Relaxed structures from a DFT study of a vacancy of Ga next to interstitial H in GaN (P63mc)

They can include metastable forms and reference structures, such as a clean host or a free molecule. Learned potentials proposed many of the starting structures, and made any amorphous part.

A periodic cell (Ga77HN78, net moment 2 μB), relaxed in HSE06:
156
Lattice="11.1438 -2.7574 5.1846 -1.592 -8.2721 10.3692 6.3679 -5.5148 -10.3692" pbc="T T T"
N 7.96 -6.435 -8.414
Ga 6.37 -7.354 -7.779
N 6.376 -7.355 -5.823
N 9.554 -7.354 -5.823
N 12.734 -7.353 -5.823
N 4.784 -4.59 -5.823
Ga 6.393 -9.181 -5.167
Ga 4.822 -6.419 -5.152
Ga 7.969 -6.432 -5.182
Ga 11.145 -6.434 -5.183
N 6.372 -9.192 -3.227
N 9.55 -9.192 -3.23
N 12.728 -9.191 -3.243
N 15.926 -9.193 -3.242
N 4.781 -6.431 -3.221
N 7.96 -6.434 -3.229
N 11.142 -6.435 -3.229
N 3.185 -3.677 -3.231
N 6.368 -3.676 -3.23
Ga 4.74 -10.09 -2.617
Ga 7.956 -10.112 -2.59
Ga 11.141 -10.11 -2.597
Ga 14.326 -10.111 -2.643
Ga 6.367 -7.357 -2.585
Ga 9.551 -7.353 -2.592
Ga 12.734 -7.354 -2.593
Ga 15.921 -7.355 -2.595
Ga 4.775 -4.597 -2.588
Ga 7.959 -4.597 -2.592
N 14.328 -9.871 -0.718
N 6.366 -12.871 -0.638
N 4.783 -10.116 -0.637
N 7.959 -10.111 -0.636
N 11.136 -10.105 -0.64
N 6.368 -7.353 -0.633
N 9.55 -7.351 -0.637
N 3.182 -7.344 -0.638
N 12.729 -7.345 -0.637
N 4.775 -4.596 -0.636
N 7.96 -4.596 -0.637
N 11.145 -4.594 -0.638
N 3.186 -1.838 -0.639
Ga 4.775 -11.944 -0.003
Ga 7.949 -11.948 0.003
Ga 11.108 -11.918 0.032
Ga 6.361 -9.195 -0.002
Ga 9.54 -9.186 0.003
Ga 12.692 -9.177 0.033
Ga 4.768 -6.438 -0.004
Ga 7.956 -6.435 0.002
Ga 11.138 -6.428 0.003
Ga 14.329 -6.435 0
Ga 3.184 -3.676 -0.001
Ga 6.364 -3.685 0.002
Ga 9.553 -3.683 0.002
Ga 1.594 -0.92 -0.001
N 3.181 -9.194 1.943
N 9.551 -14.706 1.954
N 4.775 -11.952 1.954
N 7.958 -11.951 1.956
N 11.135 -11.945 1.964
N 14.326 -11.949 1.988
N 6.368 -9.192 1.955
N 9.551 -9.191 1.956
N 12.729 -9.187 1.964
N 1.589 -6.433 1.954
N 4.775 -6.435 1.954
N 7.96 -6.433 1.957
N 11.144 -6.433 1.956
N 3.182 -3.676 1.953
N 6.367 -3.677 1.956
N 9.552 -3.676 1.955
Ga 6.366 -12.868 2.592
Ga 9.551 -12.869 2.598
Ga 12.772 -12.845 2.562
Ga 14.326 -10.154 2.562
Ga 4.771 -10.11 2.582
Ga 7.959 -10.112 2.59
Ga 11.143 -10.111 2.604
Ga 3.182 -7.359 2.582
Ga 6.366 -7.354 2.587
Ga 9.552 -7.353 2.592
Ga 12.738 -7.353 2.596
Ga 1.593 -4.597 2.59
Ga 4.774 -4.597 2.586
Ga 7.96 -4.594 2.59
Ga 11.147 -4.594 2.59
Ga 3.185 -1.838 2.592
Ga 6.367 -1.835 2.595
N 14.327 -15.624 4.547
N 6.369 -12.868 4.548
N 9.549 -12.869 4.55
N 12.725 -12.874 4.547
N 1.595 -10.114 4.544
N 4.775 -10.109 4.54
N 7.962 -10.112 4.544
N 3.182 -7.356 4.54
N 6.368 -7.353 4.546
N 9.552 -7.353 4.549
N 12.735 -7.35 4.548
N 1.596 -4.597 4.545
N 4.774 -4.595 4.54
N 7.961 -4.595 4.547
N 11.147 -4.596 4.544
N 11.143 -10.11 4.553
Ga 12.734 -14.702 5.181
Ga 11.147 -11.954 5.182
Ga 4.782 -11.942 5.185
Ga 7.961 -11.949 5.185
Ga 14.324 -11.949 5.156
Ga 3.184 -9.192 5.181
Ga 6.368 -9.196 5.171
Ga 9.553 -9.195 5.183
Ga 12.741 -9.193 5.181
Ga 1.594 -6.436 5.183
Ga 4.769 -6.433 5.17
Ga 7.96 -6.434 5.17
Ga 11.147 -6.433 5.182
Ga 3.186 -3.677 5.184
Ga 6.363 -3.674 5.173
Ga 9.558 -3.672 5.174
N 12.735 -14.712 7.141
N 11.142 -11.951 7.14
N 7.959 -11.949 7.14
N 3.187 -9.191 7.138
N 6.37 -9.198 7.125
N 9.55 -9.192 7.138
N 1.593 -6.435 7.137
N 4.77 -6.429 7.124
N 7.96 -6.435 7.141
N 11.143 -6.434 7.137
Ga 6.366 -7.353 7.725
Ga 9.552 -12.868 7.776
Ga 12.738 -12.869 7.77
Ga 1.594 -10.11 7.776
Ga 4.777 -10.111 7.776
Ga 7.96 -10.112 7.774
Ga 11.145 -10.114 7.774
Ga 0 -7.351 7.778
Ga 3.183 -7.352 7.775
Ga 9.553 -7.354 7.758
N 6.159 -7.471 9.65
N 4.773 -10.119 9.731
N 7.964 -10.115 9.73
N 11.147 -10.114 9.729
N 3.174 -7.351 9.731
N 9.617 -7.391 9.708
H 8.801 -6.921 10.111
Ga 11.149 -11.953 10.368
Ga 3.184 -9.191 10.37
Ga 6.377 -9.236 10.4
Ga 9.556 -9.219 10.386
N 11.147 -11.949 12.322
N 6.367 -9.198 12.331
N 9.555 -9.196 12.325
Ga 7.963 -10.106 12.966

A periodic cell (Ga77HN78, charge +1, net moment 1 μB), relaxed in HSE06:
156
Lattice="11.1438 -2.7574 5.1846 -1.592 -8.2721 10.3692 6.3679 -5.5148 -10.3692" pbc="T T T"
N 7.96 -6.433 -8.415
Ga 6.371 -7.351 -7.782
N 9.554 -7.351 -5.824
N 12.736 -7.353 -5.823
N 6.372 -7.346 -5.823
N 4.777 -4.595 -5.823
Ga 6.417 -9.156 -5.16
Ga 9.564 -9.186 -5.185
Ga 4.805 -6.415 -5.174
Ga 7.97 -6.425 -5.184
Ga 11.145 -6.433 -5.184
N 6.377 -9.186 -3.224
N 9.555 -9.189 -3.231
N 12.735 -9.19 -3.233
N 15.922 -9.191 -3.232
N 4.781 -6.429 -3.23
N 7.959 -6.435 -3.23
N 11.143 -6.434 -3.231
N 3.185 -3.677 -3.231
N 6.37 -3.676 -3.233
Ga 4.829 -10.141 -2.577
Ga 7.974 -10.113 -2.588
Ga 11.145 -10.109 -2.599
Ga 14.328 -10.103 -2.625
Ga 9.553 -7.35 -2.592
Ga 15.921 -7.351 -2.593
Ga 6.372 -7.347 -2.58
Ga 12.734 -7.349 -2.594
Ga 4.78 -4.584 -2.591
Ga 7.961 -4.596 -2.593
N 14.329 -10.042 -0.661
N 6.366 -12.87 -0.639
N 4.783 -10.115 -0.628
N 7.961 -10.109 -0.637
N 11.142 -10.103 -0.64
N 6.367 -7.352 -0.632
N 9.552 -7.35 -0.638
N 12.737 -7.351 -0.639
N 3.183 -7.345 -0.626
N 4.775 -4.597 -0.639
N 7.959 -4.598 -0.639
N 11.146 -4.597 -0.639
N 3.185 -1.838 -0.639
H 14.328 -11.008 -0.336
Ga 4.776 -11.956 0.008
Ga 7.948 -11.947 0.001
Ga 11.096 -11.914 0.022
Ga 6.373 -9.188 0.008
Ga 9.545 -9.182 0.002
Ga 12.709 -9.172 0.01
Ga 4.78 -6.431 0.009
Ga 7.961 -6.434 0.003
Ga 11.143 -6.432 -0.001
Ga 14.33 -6.432 0
Ga 3.185 -3.676 -0.001
Ga 6.365 -3.688 0.001
Ga 9.552 -3.694 0.001
Ga 1.594 -0.921 0
N 3.182 -9.192 1.95
N 9.553 -14.705 1.953
N 4.775 -11.95 1.956
N 7.956 -11.949 1.952
N 11.135 -11.944 1.958
N 6.368 -9.191 1.957
N 9.553 -9.192 1.955
N 12.732 -9.186 1.954
N 1.589 -6.432 1.958
N 4.775 -6.435 1.959
N 7.96 -6.435 1.957
N 11.142 -6.433 1.953
N 3.184 -3.676 1.953
N 6.368 -3.68 1.954
N 9.551 -3.676 1.955
N 14.33 -11.948 2.21
Ga 6.366 -12.868 2.593
Ga 9.538 -12.871 2.596
Ga 12.684 -12.898 2.606
Ga 4.774 -10.11 2.589
Ga 7.959 -10.112 2.589
Ga 11.142 -10.105 2.602
Ga 14.329 -10.048 2.612
Ga 3.181 -7.355 2.59
Ga 6.368 -7.353 2.592
Ga 9.551 -7.352 2.591
Ga 12.734 -7.341 2.593
Ga 1.594 -4.593 2.588
Ga 4.774 -4.596 2.59
Ga 7.96 -4.597 2.593
Ga 11.145 -4.595 2.59
Ga 3.183 -1.838 2.591
Ga 6.358 -1.848 2.596
N 6.368 -12.865 4.546
N 9.551 -12.867 4.547
N 1.596 -10.113 4.544
N 4.774 -10.11 4.542
N 7.961 -10.114 4.54
N 11.147 -10.111 4.548
N 3.181 -7.354 4.543
N 6.368 -7.353 4.549
N 9.553 -7.353 4.549
N 12.738 -7.352 4.544
N 1.602 -4.595 4.545
N 4.778 -4.594 4.542
N 7.961 -4.595 4.55
N 11.146 -4.593 4.543
N 14.327 -15.625 4.552
N 12.729 -12.873 4.554
Ga 12.734 -14.713 5.192
Ga 4.778 -11.944 5.182
Ga 7.96 -11.949 5.184
Ga 11.138 -11.947 5.191
Ga 14.327 -11.95 5.183
Ga 3.185 -9.191 5.182
Ga 6.368 -9.199 5.17
Ga 9.55 -9.197 5.173
Ga 12.73 -9.185 5.192
Ga 1.594 -6.435 5.184
Ga 4.77 -6.432 5.17
Ga 7.96 -6.434 5.169
Ga 11.149 -6.43 5.173
Ga 6.367 -3.676 5.18
Ga 9.556 -3.678 5.182
N 12.735 -14.708 7.142
N 7.96 -11.951 7.139
N 11.143 -11.95 7.141
N 3.186 -9.191 7.138
N 6.37 -9.2 7.124
N 9.55 -9.2 7.127
N 1.59 -6.433 7.138
N 4.77 -6.428 7.125
N 7.959 -6.433 7.147
N 11.148 -6.429 7.127
Ga 6.363 -7.357 7.714
Ga 9.555 -7.356 7.717
Ga 9.552 -12.869 7.776
Ga 12.737 -12.868 7.775
Ga 1.595 -10.111 7.776
Ga 4.777 -10.111 7.771
Ga 7.959 -10.115 7.768
Ga 11.143 -10.113 7.774
Ga 0.01 -7.365 7.78
Ga 3.184 -7.353 7.77
N 6.16 -7.474 9.648
N 4.77 -10.12 9.728
N 7.96 -10.121 9.729
N 11.15 -10.12 9.73
N 9.757 -7.472 9.654
N 3.174 -7.353 9.727
Ga 11.15 -11.962 10.369
Ga 9.547 -9.251 10.393
Ga 3.182 -9.193 10.369
Ga 6.373 -9.25 10.391
N 11.146 -11.953 12.321
N 6.367 -9.202 12.328
N 9.552 -9.202 12.329
Ga 7.959 -10.118 12.976

A periodic cell (Ga77HN78, charge -2), relaxed in HSE06:
156
Lattice="11.1438 -2.7574 5.1846 -1.592 -8.2721 10.3692 6.3679 -5.5148 -10.3692" pbc="T T T"
N 7.963 -6.434 -8.415
Ga 6.36 -7.359 -7.772
N 6.372 -7.354 -5.824
N 12.733 -7.356 -5.823
N 9.556 -7.35 -5.82
N 4.798 -4.583 -5.813
Ga 6.31 -9.212 -5.198
Ga 4.731 -6.48 -5.197
Ga 7.946 -6.443 -5.185
Ga 11.145 -6.434 -5.181
N 6.369 -9.194 -3.229
N 9.553 -9.191 -3.226
N 12.726 -9.192 -3.249
N 15.93 -9.193 -3.249
N 4.775 -6.433 -3.228
N 7.957 -6.434 -3.228
N 11.143 -6.434 -3.228
N 3.185 -3.678 -3.232
N 6.37 -3.671 -3.226
Ga 4.732 -10.092 -2.633
Ga 7.948 -10.107 -2.601
Ga 11.15 -10.108 -2.591
Ga 6.353 -7.363 -2.603
Ga 9.549 -7.354 -2.594
Ga 12.736 -7.368 -2.577
Ga 15.919 -7.372 -2.575
Ga 4.774 -4.609 -2.602
Ga 7.958 -4.597 -2.593
Ga 14.331 -10.11 -2.541
N 14.312 -9.975 -0.689
N 6.372 -12.873 -0.638
N 4.793 -10.124 -0.624
N 7.963 -10.111 -0.638
N 11.137 -10.103 -0.639
N 6.365 -7.353 -0.638
N 3.18 -7.33 -0.623
N 9.544 -7.349 -0.638
N 12.71 -7.326 -0.631
N 4.778 -4.59 -0.639
N 7.958 -4.594 -0.637
N 11.137 -4.591 -0.635
N 3.189 -1.838 -0.638
H 13.527 -12.407 -0.327
Ga 4.777 -11.946 0
Ga 7.96 -11.948 -0.004
Ga 11.144 -11.927 0.013
Ga 6.363 -9.197 -0.006
Ga 9.554 -9.19 -0.003
Ga 12.771 -9.207 -0.009
Ga 14.331 -6.454 -0.011
Ga 4.767 -6.435 -0.006
Ga 7.951 -6.435 -0.005
Ga 11.137 -6.428 0.002
Ga 3.182 -3.679 -0.001
Ga 6.366 -3.672 -0.004
Ga 1.593 -0.921 0.001
N 3.181 -9.193 1.939
N 9.55 -14.706 1.956
N 4.775 -11.954 1.959
N 7.957 -11.95 1.953
N 11.133 -11.95 1.96
N 6.369 -9.189 1.956
N 9.549 -9.191 1.953
N 12.727 -9.183 1.956
N 1.583 -6.43 1.96
N 4.776 -6.433 1.956
N 7.957 -6.432 1.95
N 11.139 -6.43 1.956
N 3.182 -3.677 1.953
N 6.365 -3.676 1.951
N 9.55 -3.675 1.953
N 14.307 -11.961 2.11
Ga 6.364 -12.87 2.595
Ga 9.553 -12.866 2.596
Ga 12.76 -12.853 2.596
Ga 14.321 -10.157 2.553
Ga 4.769 -10.111 2.581
Ga 7.959 -10.11 2.589
Ga 11.154 -10.11 2.59
Ga 3.176 -7.357 2.582
Ga 6.366 -7.352 2.59
Ga 9.551 -7.353 2.589
Ga 12.736 -7.361 2.585
Ga 1.577 -4.59 2.607
Ga 4.772 -4.596 2.591
Ga 7.96 -4.593 2.589
Ga 11.144 -4.593 2.589
Ga 3.182 -1.84 2.595
Ga 6.371 -1.836 2.594
N 14.326 -15.624 4.547
N 6.373 -12.868 4.55
N 1.601 -10.122 4.545
N 4.783 -10.103 4.542
N 7.96 -10.111 4.541
N 11.143 -10.111 4.546
N 3.187 -7.355 4.542
N 9.553 -7.352 4.537
N 6.373 -7.349 4.543
N 12.735 -7.347 4.542
N 4.783 -4.596 4.541
N 7.964 -4.593 4.536
N 11.147 -4.592 4.538
N 9.547 -12.867 4.55
N 12.708 -12.884 4.58
N 1.619 -4.589 4.554
Ga 14.327 -11.949 5.132
Ga 12.733 -14.71 5.197
Ga 4.777 -11.946 5.184
Ga 7.958 -11.949 5.187
Ga 11.142 -11.949 5.196
Ga 3.184 -9.193 5.178
Ga 6.371 -9.187 5.18
Ga 9.554 -9.191 5.184
Ga 12.737 -9.189 5.187
Ga 1.583 -6.428 5.174
Ga 4.775 -6.433 5.179
Ga 7.968 -6.428 5.191
Ga 11.144 -6.431 5.184
Ga 3.187 -3.678 5.187
Ga 6.371 -3.679 5.186
Ga 9.555 -3.674 5.185
N 7.957 -11.949 7.141
N 11.139 -11.948 7.149
N 3.186 -9.191 7.138
N 6.369 -9.187 7.133
N 9.547 -9.201 7.119
N 1.595 -6.436 7.138
N 4.778 -6.435 7.133
N 7.968 -6.43 7.125
N 11.149 -6.427 7.119
N 12.735 -14.719 7.151
Ga 9.551 -12.868 7.782
Ga 12.739 -12.872 7.77
Ga 1.595 -10.116 7.774
Ga 4.781 -10.106 7.777
Ga 7.966 -10.103 7.778
Ga 11.132 -10.103 7.792
Ga -0.004 -7.35 7.77
Ga 9.554 -7.351 7.828
Ga 3.187 -7.349 7.774
Ga 6.391 -7.337 7.757
N 4.782 -10.103 9.733
N 7.96 -10.115 9.729
N 11.159 -10.146 9.739
N 3.19 -7.35 9.732
N 6.316 -7.379 9.705
N 9.664 -7.437 9.679
Ga 11.152 -11.961 10.367
Ga 7.961 -11.94 10.369
Ga 3.188 -9.188 10.37
Ga 6.387 -9.196 10.383
Ga 9.559 -9.154 10.361
N 11.149 -11.956 12.325
N 6.362 -9.197 12.328
N 9.556 -9.204 12.326
Ga 7.965 -10.099 12.96

A periodic cell (Ga77HN78, charge -1, net moment 1 μB), relaxed in HSE06:
156
Lattice="11.1438 -2.7574 5.1846 -1.592 -8.2721 10.3692 6.3679 -5.5148 -10.3692" pbc="T T T"
N 7.963 -6.435 -8.415
Ga 6.363 -7.35 -7.776
N 9.552 -7.351 -5.822
N 12.732 -7.356 -5.823
N 6.374 -7.349 -5.825
N 4.793 -4.582 -5.816
Ga 6.383 -9.171 -5.171
Ga 4.734 -6.464 -5.195
Ga 7.954 -6.431 -5.184
Ga 11.145 -6.435 -5.181
N 6.373 -9.195 -3.226
N 9.55 -9.191 -3.231
N 12.726 -9.192 -3.248
N 15.929 -9.193 -3.247
N 4.778 -6.435 -3.231
N 7.96 -6.433 -3.228
N 11.143 -6.434 -3.228
N 3.185 -3.676 -3.234
N 6.37 -3.673 -3.228
Ga 4.743 -10.096 -2.599
Ga 7.957 -10.109 -2.589
Ga 11.149 -10.106 -2.593
Ga 6.357 -7.354 -2.597
Ga 9.551 -7.352 -2.593
Ga 12.736 -7.365 -2.579
Ga 15.919 -7.366 -2.579
Ga 4.773 -4.609 -2.603
Ga 7.958 -4.596 -2.594
Ga 14.327 -10.098 -2.545
N 14.33 -10.02 -0.683
N 6.369 -12.872 -0.636
N 4.795 -10.123 -0.617
N 7.965 -10.109 -0.634
N 11.141 -10.1 -0.642
N 6.368 -7.354 -0.637
N 3.182 -7.343 -0.635
N 9.548 -7.348 -0.638
N 12.72 -7.339 -0.632
N 4.775 -4.597 -0.642
N 7.96 -4.595 -0.638
N 11.142 -4.59 -0.636
N 3.187 -1.838 -0.64
Ga 4.776 -11.949 0.007
Ga 7.953 -11.946 0.003
Ga 11.121 -11.908 0.028
Ga 6.368 -9.194 0.002
Ga 9.558 -9.185 0
Ga 12.783 -9.223 -0.011
Ga 4.766 -6.441 -0.01
Ga 7.956 -6.436 -0.003
Ga 11.146 -6.433 0.001
Ga 14.328 -6.447 -0.01
Ga 3.184 -3.679 -0.007
Ga 6.362 -3.686 -0.002
Ga 9.553 -3.68 0.002
Ga 1.594 -0.921 0
N 3.182 -9.195 1.942
N 9.552 -14.707 1.955
N 4.776 -11.955 1.961
N 7.959 -11.95 1.957
N 11.139 -11.948 1.964
N 6.372 -9.191 1.96
N 9.554 -9.191 1.956
N 12.735 -9.191 1.954
N 1.588 -6.432 1.954
N 4.776 -6.435 1.952
N 7.96 -6.433 1.952
N 11.143 -6.432 1.956
N 3.182 -3.676 1.95
N 6.365 -3.678 1.951
N 9.553 -3.676 1.954
N 14.33 -11.976 2.054
Ga 14.328 -10.169 2.542
Ga 6.367 -12.869 2.596
Ga 9.556 -12.867 2.597
Ga 12.773 -12.851 2.579
Ga 4.771 -10.112 2.582
Ga 7.964 -10.11 2.59
Ga 11.157 -10.107 2.593
Ga 3.181 -7.36 2.578
Ga 6.367 -7.352 2.588
Ga 9.554 -7.352 2.59
Ga 12.741 -7.365 2.582
Ga 1.59 -4.595 2.59
Ga 4.773 -4.598 2.585
Ga 7.96 -4.594 2.588
Ga 11.147 -4.596 2.589
Ga 3.184 -1.838 2.593
Ga 6.367 -1.839 2.597
N 14.328 -15.625 4.55
N 6.373 -12.864 4.55
N 1.594 -10.11 4.545
N 4.78 -10.104 4.541
N 7.965 -10.11 4.545
N 3.18 -7.354 4.538
N 9.553 -7.351 4.545
N 12.736 -7.351 4.543
N 6.369 -7.349 4.543
N 1.594 -4.594 4.546
N 4.773 -4.594 4.536
N 7.961 -4.592 4.538
N 11.147 -4.595 4.541
N 9.549 -12.869 4.551
N 12.717 -12.882 4.565
N 11.143 -10.111 4.55
Ga 14.326 -11.952 5.145
Ga 12.732 -14.708 5.192
Ga 11.146 -11.952 5.187
Ga 4.775 -11.946 5.184
Ga 7.961 -11.948 5.186
Ga 3.185 -9.193 5.179
Ga 6.37 -9.192 5.171
Ga 9.556 -9.191 5.182
Ga 12.744 -9.194 5.177
Ga 1.592 -6.433 5.183
Ga 4.77 -6.431 5.169
Ga 7.962 -6.426 5.178
Ga 11.148 -6.432 5.178
Ga 3.185 -3.676 5.185
Ga 6.366 -3.678 5.184
Ga 9.554 -3.675 5.185
N 12.735 -14.716 7.147
N 7.96 -11.947 7.142
N 11.141 -11.947 7.146
N 3.187 -9.189 7.138
N 6.371 -9.194 7.124
N 9.551 -9.187 7.137
N 1.594 -6.434 7.139
N 4.77 -6.428 7.12
N 7.961 -6.427 7.128
N 11.145 -6.433 7.132
Ga 6.377 -7.34 7.722
Ga 9.553 -12.87 7.78
Ga 12.739 -12.873 7.77
Ga 1.595 -10.115 7.772
Ga 4.78 -10.109 7.774
Ga 7.961 -10.106 7.774
Ga 11.143 -10.109 7.777
Ga 0.002 -7.353 7.779
Ga 3.188 -7.35 7.776
Ga 9.544 -7.341 7.757
N 6.15 -7.48 9.64
N 4.773 -10.119 9.731
N 7.963 -10.112 9.731
N 11.142 -10.107 9.733
N 9.611 -7.384 9.706
N 3.177 -7.35 9.732
H 8.808 -6.856 10.069
Ga 11.148 -11.95 10.366
Ga 3.185 -9.188 10.37
Ga 6.377 -9.234 10.402
Ga 9.549 -9.202 10.389
N 11.148 -11.95 12.322
N 6.365 -9.204 12.333
N 9.558 -9.201 12.33
Ga 7.964 -10.106 12.97

A periodic cell (Ga77HN78, charge +1, net moment 1 μB), relaxed in HSE06:
156
Lattice="11.1438 -2.7574 5.1846 -1.592 -8.2721 10.3692 6.3679 -5.5148 -10.3692" pbc="T T T"
N 7.961 -6.434 -8.419
Ga 6.372 -7.352 -7.786
N 6.377 -7.353 -5.827
N 9.555 -7.353 -5.827
N 12.736 -7.352 -5.828
N 4.783 -4.586 -5.827
Ga 6.4 -9.177 -5.178
Ga 4.833 -6.408 -5.164
Ga 7.973 -6.43 -5.187
Ga 11.144 -6.434 -5.187
N 6.375 -9.19 -3.233
N 9.553 -9.189 -3.235
N 12.729 -9.189 -3.246
N 15.928 -9.19 -3.245
N 4.785 -6.43 -3.228
N 7.959 -6.435 -3.233
N 11.143 -6.434 -3.234
N 3.185 -3.678 -3.234
N 6.371 -3.675 -3.235
Ga 14.328 -10.106 -2.656
Ga 4.83 -10.141 -2.578
Ga 7.971 -10.113 -2.594
Ga 11.142 -10.109 -2.604
Ga 6.376 -7.352 -2.583
Ga 9.553 -7.351 -2.596
Ga 12.733 -7.352 -2.599
Ga 15.921 -7.353 -2.598
Ga 4.781 -4.583 -2.592
Ga 7.962 -4.596 -2.595
N 14.329 -9.868 -0.72
N 6.365 -12.87 -0.643
N 4.782 -10.114 -0.631
N 7.958 -10.11 -0.641
N 11.135 -10.104 -0.643
N 6.368 -7.353 -0.636
N 3.183 -7.346 -0.633
N 9.55 -7.35 -0.641
N 12.731 -7.343 -0.642
N 4.775 -4.597 -0.641
N 7.96 -4.596 -0.641
N 11.145 -4.593 -0.642
N 3.185 -1.838 -0.643
Ga 4.776 -11.956 0.004
Ga 7.947 -11.947 -0.002
Ga 11.095 -11.915 0.021
Ga 6.372 -9.188 0.006
Ga 9.538 -9.182 0
Ga 12.683 -9.165 0.021
Ga 4.78 -6.432 0.004
Ga 7.96 -6.432 0
Ga 11.136 -6.425 -0.002
Ga 14.329 -6.431 -0.003
Ga 3.184 -3.675 -0.003
Ga 6.365 -3.688 -0.002
Ga 9.553 -3.687 -0.002
Ga 1.594 -0.921 -0.004
N 9.552 -14.705 1.95
N 7.956 -11.948 1.95
N 3.182 -9.193 1.947
N 3.184 -3.676 1.949
N 4.776 -11.95 1.953
N 11.133 -11.943 1.957
N 6.368 -9.191 1.955
N 9.552 -9.191 1.953
N 12.726 -9.186 1.957
N 1.591 -6.433 1.954
N 4.775 -6.436 1.953
N 7.96 -6.434 1.954
N 11.141 -6.432 1.951
N 6.367 -3.68 1.951
N 9.552 -3.675 1.952
N 14.327 -11.949 2.201
Ga 6.366 -12.868 2.59
Ga 9.537 -12.871 2.594
Ga 12.682 -12.898 2.603
Ga 4.774 -10.11 2.586
Ga 7.959 -10.111 2.589
Ga 11.137 -10.106 2.605
Ga 14.327 -10.05 2.603
Ga 3.183 -7.356 2.587
Ga 6.368 -7.352 2.589
Ga 9.551 -7.352 2.591
Ga 12.732 -7.338 2.593
Ga 1.596 -4.595 2.587
Ga 4.773 -4.597 2.585
Ga 7.96 -4.596 2.589
Ga 11.145 -4.594 2.587
Ga 3.184 -1.839 2.588
Ga 6.358 -1.847 2.591
N 14.328 -15.623 4.545
N 6.37 -12.867 4.544
N 9.551 -12.868 4.544
N 1.595 -10.112 4.542
N 4.776 -10.108 4.539
N 7.962 -10.112 4.541
N 3.182 -7.355 4.54
N 6.368 -7.352 4.546
N 9.553 -7.353 4.548
N 12.736 -7.352 4.543
N 1.595 -4.596 4.542
N 4.774 -4.595 4.537
N 7.961 -4.594 4.546
N 11.148 -4.595 4.54
N 12.728 -12.872 4.552
N 11.144 -10.111 4.55
Ga 12.734 -14.714 5.188
Ga 4.786 -11.939 5.181
Ga 7.96 -11.949 5.182
Ga 11.137 -11.948 5.19
Ga 14.326 -11.949 5.181
Ga 3.185 -9.191 5.18
Ga 6.369 -9.196 5.169
Ga 9.55 -9.194 5.18
Ga 12.731 -9.186 5.189
Ga 1.595 -6.436 5.18
Ga 4.77 -6.432 5.168
Ga 7.961 -6.434 5.167
Ga 11.147 -6.431 5.177
Ga 3.188 -3.676 5.179
Ga 6.362 -3.675 5.169
Ga 9.559 -3.676 5.171
N 12.736 -14.71 7.139
N 11.144 -11.95 7.139
N 7.96 -11.95 7.136
N 3.186 -9.191 7.135
N 6.371 -9.198 7.123
N 9.552 -9.194 7.135
N 1.592 -6.434 7.135
N 4.77 -6.428 7.123
N 7.962 -6.435 7.145
N 11.146 -6.433 7.133
Ga 6.364 -7.354 7.713
Ga 9.56 -7.357 7.741
Ga 9.552 -12.869 7.773
Ga 12.737 -12.87 7.773
Ga 1.595 -10.11 7.773
Ga 4.777 -10.11 7.769
Ga 7.96 -10.114 7.768
Ga 11.146 -10.114 7.773
Ga 0.009 -7.363 7.774
Ga 3.183 -7.354 7.768
N 6.159 -7.473 9.649
N 4.77 -10.12 9.726
N 7.964 -10.115 9.727
N 11.147 -10.112 9.727
N 3.173 -7.353 9.725
N 9.613 -7.388 9.705
H 8.777 -6.906 10.031
Ga 11.149 -11.953 10.364
Ga 6.372 -9.251 10.388
Ga 3.181 -9.193 10.366
Ga 9.556 -9.226 10.375
N 11.146 -11.952 12.317
N 6.367 -9.201 12.324
N 9.555 -9.199 12.32
Ga 7.963 -10.115 12.967
